Relaxed structures from a DFT study of HfCp2Cl2 adsorbed on β-Si3N4(0001) with 6.0 F and 6.0 NH per nm²

They can include metastable forms and reference structures, such as a clean host or a free molecule. Learned potentials proposed many of the starting structures, and made any amorphous part.

A slab (C10Cl2F9H37HfN60Si45), relaxed in r2SCAN+rVV10 with the first 60 atoms held:
164
Lattice="13.1581 0 0 -6.5791 11.3953 0 0 0 29" pbc="T T F"
H 10.907 0.976 5
H 6.859 1.361 5
H 1.971 1.461 5
H 4.328 4.775 5
H 0.28 5.159 5
H 8.55 5.26 5
H -2.251 8.573 5
H 6.859 8.957 5
H 1.971 9.058 5
H 4.546 1.866 5.36
H -0.657 2.727 5.36
H 9.268 3.005 5.359
H -2.033 5.664 5.36
H 5.922 6.525 5.36
H 2.689 6.803 5.359
H 4.546 9.463 5.36
H -0.657 10.323 5.36
H -3.89 10.602 5.359
N 8.772 0 6.197
Si 10.487 0.212 6.197
Si 7.731 1.379 6.197
Si 1.52 2.207 6.197
N -0.203 2.392 6.197
N 4.609 2.426 6.197
N 8.752 2.779 6.197
N 2.193 3.798 6.197
Si 3.908 4.011 6.197
Si 1.152 5.177 6.197
Si 8.099 6.006 6.197
N -1.97 6.225 6.197
N 6.376 6.191 6.197
N 2.173 6.577 6.197
N -4.386 7.597 6.197
Si -2.672 7.809 6.197
Si 7.731 8.975 6.197
Si 1.52 9.804 6.197
N -0.203 9.989 6.197
N 4.609 10.023 6.197
N -4.406 10.375 6.197
N 4.386 0 7.649
N 10.985 1.02 7.649
N 1.97 1.372 7.649
N 6.782 1.406 7.649
Si 5.059 1.591 7.649
Si -1.152 2.42 7.649
Si 9.251 3.586 7.649
N -2.193 3.799 7.649
N 4.406 4.818 7.649
N 0.203 5.205 7.649
N 8.549 5.171 7.649
Si -1.52 5.389 7.649
Si 5.427 6.218 7.649
Si 2.672 7.384 7.649
N 4.386 7.597 7.649
N -2.173 8.617 7.649
N 1.97 8.969 7.649
N 6.782 9.003 7.649
Si 5.059 9.188 7.649
Si -1.152 10.017 7.649
Si -3.908 11.183 7.649
Si 10.487 0.2 9.092
Si 7.737 1.385 9.093
Si 1.51 2.209 9.094
N -0.217 2.385 9.101
N 4.622 2.415 9.105
N 8.755 2.793 9.101
N 2.194 3.797 9.104
Si 3.911 3.998 9.094
Si 1.163 5.183 9.091
Si 8.087 6.011 9.092
N -1.958 6.215 9.101
N 6.359 6.187 9.106
N 2.177 6.593 9.105
N -4.386 7.599 9.106
Si -2.668 7.799 9.091
Si 7.74 8.986 9.093
Si 1.506 9.807 9.094
N -0.22 9.982 9.104
N 4.62 10.011 9.105
N -4.402 10.392 9.104
N 2.191 11.394 9.105
N 10.95 1.024 10.535
N 1.986 1.395 10.541
N 6.795 1.381 10.541
N 4.372 4.82 10.541
N 0.217 5.171 10.534
N 8.572 5.198 10.535
N -2.199 8.618 10.539
N 1.98 8.994 10.543
N 6.797 8.98 10.541
Si 5.077 1.589 10.576
Si -1.166 2.403 10.563
Si 9.248 3.606 10.561
Si -1.498 5.378 10.558
Si 5.413 6.201 10.572
Si 2.661 7.402 10.574
Si 5.078 9.186 10.573
Si -1.162 10.005 10.574
Si -3.911 11.2 10.573
N 4.387 0 10.664
N -2.192 3.796 10.652
N 4.385 7.597 10.675
N -0.152 2.366 11.938
N 8.708 2.75 11.938
N 6.436 6.151 11.946
N -1.975 6.273 11.932
N 2.107 6.542 11.948
N 4.61 10.095 11.948
Si 10.464 0.229 11.981
Si 7.737 1.367 11.982
Si 1.532 2.217 11.985
N 4.602 2.487 11.954
Si 3.885 4.018 11.987
Si 1.148 5.147 11.981
Si 8.121 6.014 11.98
Si -2.69 7.804 11.97
Si 7.738 8.954 11.981
Si 1.534 9.825 11.984
N -0.153 9.973 11.959
N -4.442 10.334 11.954
N 8.772 0.005 12.134
N 2.19 3.795 12.135
N -4.385 7.593 12.137
H 4.596 1.946 12.815
H -0.622 2.591 12.805
H 9.139 3.041 12.806
H -1.943 5.749 12.797
H 5.968 6.38 12.815
H 2.56 6.814 12.812
H 4.629 9.569 12.812
H -0.611 10.353 12.786
H -3.909 10.566 12.79
F 10.928 1.068 13.257
F 1.978 1.401 13.273
F 6.808 1.381 13.268
F 4.341 4.873 13.253
F 0.186 5.132 13.255
F 8.62 5.203 13.261
F -2.213 8.58 13.275
F 6.776 8.928 13.255
F 2.034 9.005 13.26
Cl -2.123 11.355 14.611
H -0.234 8.945 14.665
H -4.215 8.2 14.938
H -5.001 10.778 14.943
C -0.395 8.917 15.729
C -4.354 8.823 15.808
C -4.783 10.176 15.811
H -1.702 7.138 15.956
C -1.181 7.967 16.409
H 0.699 10.714 16.46
C 0.104 9.84 16.678
Hf -2.403 10.111 16.671
C -4.825 10.62 17.142
C -4.174 8.426 17.155
H 1.518 0.223 17.471
H -3.873 7.446 17.488
C -1.157 8.294 17.795
C -0.349 9.439 17.954
C -4.437 9.541 17.98
Cl 4.42 0.571 18.167
H -1.648 7.751 18.588
H -0.159 9.955 18.882
H -4.357 9.575 19.056

A slab (C10Cl2F9H37HfN60Si45), relaxed in r2SCAN+rVV10 with the first 60 atoms held:
164
Lattice="13.1581 0 0 -6.5791 11.3953 0 0 0 29" pbc="T T F"
H 10.907 0.976 5
H 6.859 1.361 5
H 1.971 1.461 5
H 4.328 4.775 5
H 0.28 5.159 5
H 8.55 5.26 5
H -2.251 8.573 5
H 6.859 8.957 5
H 1.971 9.058 5
H 4.546 1.866 5.36
H -0.657 2.727 5.36
H 9.268 3.005 5.359
H -2.033 5.664 5.36
H 5.922 6.525 5.36
H 2.689 6.803 5.359
H 4.546 9.463 5.36
H -0.657 10.323 5.36
H -3.89 10.602 5.359
N 8.772 0 6.197
Si 10.487 0.212 6.197
Si 7.731 1.379 6.197
Si 1.52 2.207 6.197
N -0.203 2.392 6.197
N 4.609 2.426 6.197
N 8.752 2.779 6.197
N 2.193 3.798 6.197
Si 3.908 4.011 6.197
Si 1.152 5.177 6.197
Si 8.099 6.006 6.197
N -1.97 6.225 6.197
N 6.376 6.191 6.197
N 2.173 6.577 6.197
N -4.386 7.597 6.197
Si -2.672 7.809 6.197
Si 7.731 8.975 6.197
Si 1.52 9.804 6.197
N -0.203 9.989 6.197
N 4.609 10.023 6.197
N -4.406 10.375 6.197
N 4.386 0 7.649
N 10.985 1.02 7.649
N 1.97 1.372 7.649
N 6.782 1.406 7.649
Si 5.059 1.591 7.649
Si -1.152 2.42 7.649
Si 9.251 3.586 7.649
N -2.193 3.799 7.649
N 4.406 4.818 7.649
N 0.203 5.205 7.649
N 8.549 5.171 7.649
Si -1.52 5.389 7.649
Si 5.427 6.218 7.649
Si 2.672 7.384 7.649
N 4.386 7.597 7.649
N -2.173 8.617 7.649
N 1.97 8.969 7.649
N 6.782 9.003 7.649
Si 5.059 9.188 7.649
Si -1.152 10.017 7.649
Si -3.908 11.183 7.649
N 8.77 -0.001 9.104
Si 10.486 0.2 9.091
Si 7.737 1.385 9.094
Si 1.509 2.209 9.092
N -0.218 2.387 9.1
N 4.621 2.414 9.105
N 8.754 2.794 9.101
N 2.194 3.797 9.106
Si 3.911 3.998 9.093
Si 1.162 5.184 9.092
Si 8.088 6.012 9.092
N -1.957 6.216 9.102
N 6.359 6.186 9.105
N 2.179 6.593 9.106
N -4.386 7.599 9.105
Si -2.669 7.801 9.093
Si 7.74 8.985 9.092
Si 1.507 9.807 9.094
N -0.22 9.983 9.106
N 4.621 10.012 9.105
N -4.403 10.393 9.105
N 10.95 1.025 10.534
N 1.983 1.394 10.54
N 6.794 1.377 10.54
N 4.375 4.82 10.54
N 0.217 5.171 10.536
N 8.571 5.199 10.535
N -2.204 8.62 10.541
N 1.988 8.996 10.541
N 6.798 8.979 10.539
Si 5.076 1.585 10.574
Si -1.171 2.408 10.558
Si 9.245 3.607 10.562
Si -1.5 5.384 10.562
Si 5.416 6.203 10.572
Si 2.663 7.404 10.573
Si 5.079 9.187 10.572
Si -1.162 10.003 10.576
Si -3.914 11.197 10.575
N -2.194 3.8 10.653
N 4.387 7.598 10.675
N -2.195 11.393 10.665
N -0.158 2.375 11.933
N 8.706 2.747 11.936
N 6.437 6.152 11.947
N -1.97 6.281 11.939
N 2.11 6.543 11.947
N 4.613 10.098 11.947
Si 10.463 0.23 11.981
Si 7.735 1.362 11.983
Si 1.525 2.225 11.973
N 4.599 2.482 11.953
Si 3.888 4.016 11.981
Si 1.149 5.151 11.981
Si 8.124 6.016 11.981
Si -2.687 7.812 11.981
Si 7.736 8.95 11.98
Si 1.537 9.82 11.987
N -0.148 9.962 11.956
N -4.454 10.34 11.96
N 8.772 0.003 12.133
N 2.192 3.797 12.137
N -4.383 7.595 12.137
H 4.594 1.926 12.807
H -0.625 2.632 12.793
H 9.122 3.05 12.808
H -1.931 5.763 12.807
H 5.974 6.405 12.811
H 2.542 6.833 12.816
H 4.613 9.565 12.807
H -0.614 10.24 12.816
H -3.918 10.569 12.795
F 6.762 8.912 13.245
F 10.933 1.066 13.258
F 1.951 1.414 13.275
F 6.806 1.383 13.269
F 4.346 4.856 13.259
F 0.192 5.124 13.258
F 8.621 5.196 13.257
F -2.218 8.612 13.272
F 2.05 8.998 13.253
Cl 4.389 0.06 14.623
H -5.807 11.103 14.691
H 3.435 2.9 14.793
H -3.996 9.127 14.983
C -5.447 10.7 15.626
C 3.228 2.738 15.837
C -4.505 9.648 15.778
H 1.017 2.532 15.853
C 1.951 2.53 16.394
Hf 3.131 0.367 16.671
H 5.256 2.707 16.749
C 4.186 2.646 16.87
C -5.843 11.112 16.917
H 0.014 0.486 17.139
C -4.3 9.439 17.151
H -3.605 8.742 17.59
C 2.117 2.33 17.794
C -5.112 10.359 17.865
C 3.495 2.415 18.082
Cl -1.766 10.974 18.183
H 1.33 2.16 18.512
H -5.167 10.455 18.939
H 3.949 2.272 19.049

A slab (C10Cl2F9H37HfN60Si45), relaxed in r2SCAN+rVV10 with the first 60 atoms held:
164
Lattice="13.1581 0 0 -6.5791 11.3953 0 0 0 29" pbc="T T F"
H 10.907 0.976 5
H 6.859 1.361 5
H 1.971 1.461 5
H 4.328 4.775 5
H 0.28 5.159 5
H 8.55 5.26 5
H -2.251 8.573 5
H 6.859 8.957 5
H 1.971 9.058 5
H 4.546 1.866 5.36
H -0.657 2.727 5.36
H 9.268 3.005 5.359
H -2.033 5.664 5.36
H 5.922 6.525 5.36
H 2.689 6.803 5.359
H 4.546 9.463 5.36
H -0.657 10.323 5.36
H -3.89 10.602 5.359
N 8.772 0 6.197
Si 10.487 0.212 6.197
Si 7.731 1.379 6.197
Si 1.52 2.207 6.197
N -0.203 2.392 6.197
N 4.609 2.426 6.197
N 8.752 2.779 6.197
N 2.193 3.798 6.197
Si 3.908 4.011 6.197
Si 1.152 5.177 6.197
Si 8.099 6.006 6.197
N -1.97 6.225 6.197
N 6.376 6.191 6.197
N 2.173 6.577 6.197
N -4.386 7.597 6.197
Si -2.672 7.809 6.197
Si 7.731 8.975 6.197
Si 1.52 9.804 6.197
N -0.203 9.989 6.197
N 4.609 10.023 6.197
N -4.406 10.375 6.197
N 4.386 0 7.649
N 10.985 1.02 7.649
N 1.97 1.372 7.649
N 6.782 1.406 7.649
Si 5.059 1.591 7.649
Si -1.152 2.42 7.649
Si 9.251 3.586 7.649
N -2.193 3.799 7.649
N 4.406 4.818 7.649
N 0.203 5.205 7.649
N 8.549 5.171 7.649
Si -1.52 5.389 7.649
Si 5.427 6.218 7.649
Si 2.672 7.384 7.649
N 4.386 7.597 7.649
N -2.173 8.617 7.649
N 1.97 8.969 7.649
N 6.782 9.003 7.649
Si 5.059 9.188 7.649
Si -1.152 10.017 7.649
Si -3.908 11.183 7.649
N 8.773 -0.001 9.103
Si 10.49 0.2 9.094
Si 7.741 1.385 9.091
Si 1.509 2.212 9.092
N -0.219 2.39 9.105
N 4.62 2.416 9.101
N 8.757 2.796 9.105
N 2.193 3.8 9.106
Si 3.91 4 9.09
Si 1.161 5.187 9.094
Si 8.086 6.009 9.094
N -1.957 6.213 9.106
N 6.359 6.184 9.104
N 2.176 6.594 9.104
N 8.771 7.596 9.104
Si -2.671 7.797 9.092
Si 7.737 8.982 9.094
Si 1.51 9.807 9.092
N -0.218 9.983 9.102
N 4.622 10.012 9.105
N -4.405 10.391 9.102
N 10.953 1.024 10.54
N 1.993 1.399 10.536
N 6.795 1.373 10.533
N 4.378 4.821 10.535
N 0.22 5.183 10.545
N 8.564 5.198 10.543
N -2.208 8.621 10.536
N 1.987 8.992 10.538
N 6.794 8.975 10.54
Si 5.079 1.58 10.56
Si -1.165 2.405 10.572
Si 9.242 3.606 10.573
Si -1.5 5.389 10.574
Si 5.417 6.206 10.574
Si 2.667 7.402 10.573
Si 5.076 9.186 10.576
Si -1.166 10.001 10.564
Si -3.913 11.2 10.565
N -2.193 3.8 10.675
N 4.386 7.597 10.666
N -2.194 11.392 10.656
N -0.141 2.355 11.945
N 4.607 2.479 11.935
N 8.685 2.748 11.946
N -0.15 9.961 11.938
N -4.457 10.344 11.941
Si 10.465 0.222 11.985
Si 7.726 1.354 11.979
Si 1.544 2.216 11.981
Si 3.892 4.008 11.968
Si 1.164 5.153 11.983
Si 8.114 6.024 11.987
N 6.428 6.169 11.956
N -1.966 6.298 11.95
N 2.137 6.539 11.958
Si -2.695 7.827 11.983
Si 7.732 8.958 11.984
Si 1.535 9.822 11.976
N 4.601 10.085 11.954
N 8.77 0.004 12.13
N 2.198 3.794 12.14
N -4.386 7.6 12.135
H 4.647 1.961 12.804
H -0.612 2.576 12.814
H 9.128 3.029 12.812
H -1.962 5.767 12.812
H 5.968 6.503 12.8
H 2.703 6.744 12.78
H 4.587 9.542 12.813
H -0.618 10.185 12.807
H -4.022 10.632 12.808
F 10.921 1.075 13.254
F 6.768 1.334 13.255
F 2.038 1.402 13.262
F 4.368 4.812 13.253
F 0.208 5.126 13.266
F 8.618 5.202 13.259
F -2.229 8.668 13.255
F 1.999 9.016 13.264
F 6.79 8.96 13.262
H 1.233 7.14 14.498
Cl 4.36 7.548 14.698
H 5.611 4.96 15.272
H 3.153 3.906 15.392
C 1.266 7.192 15.573
H 1.844 9.31 15.93
C 3.713 4.305 16.225
C 5.022 4.847 16.166
H 0.764 5.121 16.185
C 1.569 8.349 16.334
C 1.022 6.131 16.465
Hf 3.425 6.706 16.773
C 5.382 5.268 17.457
C 3.288 4.353 17.577
H 6.294 5.774 17.729
C 1.485 8.005 17.698
C 1.173 6.63 17.789
H 2.345 3.995 17.956
Cl 4.537 8.238 18.24
C 4.306 4.969 18.333
H 1.683 8.661 18.529
H 1.041 6.068 18.701
H 4.273 5.189 19.389

A slab (C10Cl2F9H37HfN60Si45), relaxed in r2SCAN+rVV10 with the first 60 atoms held:
164
Lattice="13.1581 0 0 -6.5791 11.3953 0 0 0 29" pbc="T T F"
H 10.907 0.976 5
H 6.859 1.361 5
H 1.971 1.461 5
H 4.328 4.775 5
H 0.28 5.159 5
H 8.55 5.26 5
H -2.251 8.573 5
H 6.859 8.957 5
H 1.971 9.058 5
H 4.546 1.866 5.36
H -0.657 2.727 5.36
H 9.268 3.005 5.359
H -2.033 5.664 5.36
H 5.922 6.525 5.36
H 2.689 6.803 5.359
H 4.546 9.463 5.36
H -0.657 10.323 5.36
H -3.89 10.602 5.359
N 8.772 0 6.197
Si 10.487 0.212 6.197
Si 7.731 1.379 6.197
Si 1.52 2.207 6.197
N -0.203 2.392 6.197
N 4.609 2.426 6.197
N 8.752 2.779 6.197
N 2.193 3.798 6.197
Si 3.908 4.011 6.197
Si 1.152 5.177 6.197
Si 8.099 6.006 6.197
N -1.97 6.225 6.197
N 6.376 6.191 6.197
N 2.173 6.577 6.197
N -4.386 7.597 6.197
Si -2.672 7.809 6.197
Si 7.731 8.975 6.197
Si 1.52 9.804 6.197
N -0.203 9.989 6.197
N 4.609 10.023 6.197
N -4.406 10.375 6.197
N 4.386 0 7.649
N 10.985 1.02 7.649
N 1.97 1.372 7.649
N 6.782 1.406 7.649
Si 5.059 1.591 7.649
Si -1.152 2.42 7.649
Si 9.251 3.586 7.649
N -2.193 3.799 7.649
N 4.406 4.818 7.649
N 0.203 5.205 7.649
N 8.549 5.171 7.649
Si -1.52 5.389 7.649
Si 5.427 6.218 7.649
Si 2.672 7.384 7.649
N 4.386 7.597 7.649
N -2.173 8.617 7.649
N 1.97 8.969 7.649
N 6.782 9.003 7.649
Si 5.059 9.188 7.649
Si -1.152 10.017 7.649
Si -3.908 11.183 7.649
N 8.773 -0.001 9.104
Si 10.49 0.2 9.094
Si 7.741 1.385 9.091
Si 1.508 2.213 9.092
N -0.22 2.389 9.106
N 4.621 2.416 9.101
N 8.756 2.795 9.104
N 2.193 3.8 9.106
Si 3.91 4.001 9.092
Si 1.161 5.187 9.093
Si 8.086 6.01 9.091
N -1.959 6.213 9.105
N 6.359 6.184 9.105
N 2.178 6.593 9.105
N 8.77 7.597 9.104
Si -2.671 7.797 9.091
Si 7.737 8.982 9.093
Si 1.511 9.806 9.094
N -0.217 9.983 9.102
N 4.623 10.012 9.106
N -4.405 10.391 9.102
N 10.952 1.022 10.541
N 1.992 1.401 10.536
N 6.795 1.374 10.534
N 4.38 4.819 10.54
N 0.217 5.178 10.54
N 8.563 5.196 10.537
N -2.209 8.622 10.535
N 1.99 8.993 10.54
N 6.795 8.975 10.54
Si 5.079 1.581 10.559
Si -1.165 2.403 10.573
Si 9.242 3.604 10.572
Si -1.501 5.388 10.572
Si 5.419 6.205 10.576
Si 2.668 7.401 10.574
Si 5.076 9.186 10.576
Si -1.166 10.002 10.563
Si -3.913 11.203 10.563
N -2.194 3.799 10.675
N 4.389 7.596 10.666
N -2.194 11.393 10.655
N -0.143 2.353 11.948
N 4.601 2.477 11.934
N 8.685 2.745 11.946
N -1.967 6.298 11.947
N -0.152 9.963 11.937
N -4.457 10.347 11.94
Si 10.464 0.22 11.987
Si 7.727 1.349 11.98
Si 1.543 2.218 11.981
Si 3.888 4.008 11.973
Si 1.157 5.158 11.981
Si 8.121 6.024 11.979
N 6.432 6.165 11.96
N 2.131 6.54 11.954
Si -2.693 7.827 11.981
Si 7.735 8.96 11.981
Si 1.534 9.815 11.983
N 4.605 10.084 11.956
N 2.193 3.798 12.136
N -4.386 7.602 12.136
N 2.19 11.394 12.133
H 4.609 1.942 12.793
H -0.611 2.583 12.816
H 9.148 3.011 12.807
H -1.958 5.769 12.81
H 5.967 6.519 12.794
H 2.614 6.811 12.808
H 4.594 9.541 12.815
H -0.621 10.174 12.808
H -4.025 10.638 12.808
F 8.65 5.199 13.238
F 10.919 1.075 13.254
F 6.768 1.34 13.258
F 2.047 1.403 13.258
F 4.373 4.788 13.272
F 0.201 5.135 13.26
F -2.232 8.668 13.256
F 1.986 9 13.266
F 6.803 8.96 13.269
H 6.467 4.659 14.594
Cl 4.315 7.544 14.68
H 2.3 5.345 14.854
H 7.249 7.206 15.018
C 6.644 5.122 15.553
H 3.887 3.381 15.717
C 7.072 6.458 15.776
C 2.593 5.18 15.876
C 3.442 4.15 16.33
Hf 4.727 6.24 16.683
C 6.507 4.498 16.811
H 1.643 6.882 16.947
H 6.216 3.473 16.977
C 2.239 5.984 16.981
C 7.165 6.662 17.162
C 3.592 4.302 17.737
H 7.417 7.588 17.651
C 6.794 5.456 17.812
C 2.842 5.428 18.133
Cl 4.574 8.042 18.255
H 4.166 3.663 18.39
H 6.755 5.298 18.879
H 2.781 5.828 19.132

The free adsorbate (C10Cl2H10Hf), relaxed in r2SCAN+rVV10:
23
C10Cl2H10Hf
Hf 0.11 0.669 -0.056
C 1.297 -1.497 -0.379
C 2.034 -0.547 -1.112
C 2.607 0.369 -0.195
C 2.239 -0.029 1.105
C 1.409 -1.167 1
H 0.745 -2.326 -0.791
H 2.116 -0.496 -2.186
H 3.188 1.24 -0.453
H 2.493 0.483 2.018
H 0.963 -1.705 1.822
C -1.774 -0.664 -0.978
C -1.675 -1.018 0.392
C -2.008 0.116 1.16
C -2.343 1.167 0.266
C -2.215 0.68 -1.046
H -1.577 -1.31 -1.82
H -1.384 -1.981 0.778
H -1.99 0.185 2.236
H -2.603 2.174 0.549
H -2.363 1.248 -1.949
Cl 0.305 2.36 1.63
Cl 0.422 2.05 -1.988
